Relaxed point defects in GaAlSc2Te6 (Cm)

Each is one defect in a periodic cell, named by the atoms that it adds and removes. Nearby atoms may have rearranged, and its site needn't be the most stable one. Unless it was free, the lattice is the bulk crystal's, which may come from another functional.

One interstitial H atom (Al5Ga5HSc10Te30, charge +1), loosely relaxed in r2SCAN:
51
Lattice="7.2852 2.1096 8.2216 1.8889 8.4384 -8.0513 -11.063 2.1096 7.881" pbc="T T T"
Te 3.96 8.443 -3.328
Sc -2.349 6.31 -2.579
Te 0.555 6.296 -2.244
Ga 1.964 4.21 -1.514
Ga 1.986 8.354 -1.545
Te -2.976 8.463 -0.786
Te -6.102 6.32 0.661
Te -6.102 10.515 0.666
Te 3.071 4.207 0.839
Te 3.023 8.422 0.84
Al -1.946 4.197 1.581
Al -1.976 8.394 1.608
Al 7.252 10.541 1.747
Te -0.435 6.305 1.847
Te -0.46 10.532 1.976
Te -0.542 2.099 2.269
Sc -6.83 8.404 2.498
Sc 2.342 2.087 2.626
Sc 2.349 6.31 2.672
Sc 2.421 10.523 2.7
Te -3.946 4.232 3.361
Te -3.941 8.427 3.391
Te 5.237 6.324 3.548
Te 5.264 10.51 3.548
Te -7.151 2.115 4.534
Te -7.088 6.313 4.57
Te 2.075 4.185 4.726
Te 2.089 8.422 4.742
Sc -4.349 2.114 5.37
Sc -4.236 6.328 5.471
Sc -4.239 10.549 5.492
Sc 4.95 4.22 5.629
Te -1.337 10.537 5.812
Te -10.57 4.214 5.891
Te -1.345 6.34 5.856
Te -1.427 2.105 6.145
Ga -9.144 2.086 6.394
Ga 0.111 4.28 6.523
Ga 0.062 8.438 6.536
Te -4.856 4.185 7.273
Te -4.95 8.435 7.276
Te 4.251 2.126 7.458
Te 4.247 6.308 7.45
H -1.834 2.103 7.997
Te 1.143 4.204 8.906
Al -3.85 8.444 9.633
Al -3.866 4.239 9.674
Te -2.304 10.535 9.855
Te -2.361 6.332 10.005
Sc 0.448 6.335 10.715
Te -5.845 4.208 11.434

One interstitial H atom (Al5Ga5HSc10Te30, charge -1), loosely relaxed in r2SCAN:
51
Lattice="7.2852 2.1096 8.2216 1.8889 8.4384 -8.0513 -11.063 2.1096 7.881" pbc="T T T"
H 1.57 8.465 -7.762
Te 1.394 6.238 -5.831
Te 3.956 8.432 -3.361
Sc -2.324 6.372 -2.721
Te 0.479 6.338 -1.922
Ga 1.936 4.193 -1.544
Ga 1.967 8.461 -1.544
Te -2.988 8.462 -0.87
Te -6.076 6.317 0.627
Te -6.096 10.536 0.615
Te 3.087 4.197 0.788
Te 3.122 8.448 0.792
Al -1.878 4.262 1.505
Al -1.898 8.469 1.491
Al 7.477 10.541 1.536
Te -0.446 6.368 2.029
Te -0.43 10.54 2.036
Te -0.512 2.183 2.263
Sc -6.798 8.408 2.464
Sc 2.372 2.102 2.632
Sc 2.387 6.351 2.596
Sc 2.473 10.619 2.651
Te -3.881 4.281 3.271
Te -3.905 8.447 3.291
Te 5.363 10.512 3.396
Te 5.26 6.303 3.464
Te -7.061 2.106 4.467
Te -7.096 6.31 4.527
Te 2.096 4.236 4.665
Te 2.081 8.451 4.683
Sc -4.278 2.09 5.223
Sc -4.224 6.333 5.389
Sc -4.215 10.552 5.382
Sc 4.971 4.229 5.559
Te -1.316 10.607 5.786
Te -1.364 6.349 5.939
Te -1.453 2.116 6.167
Ga 0.073 4.212 6.45
Ga 0.053 8.477 6.528
Ga -10.084 2.113 7.204
Te -4.865 4.185 7.178
Te -4.88 8.449 7.216
Te 4.202 2.116 7.361
Te 4.328 6.36 7.369
Te 1.221 4.228 8.783
Al -3.781 4.191 9.541
Al -3.791 8.396 9.571
Te -2.304 6.297 9.947
Sc 0.527 6.241 10.696
Te -5.788 4.214 11.337
Te -3.191 6.276 13.811
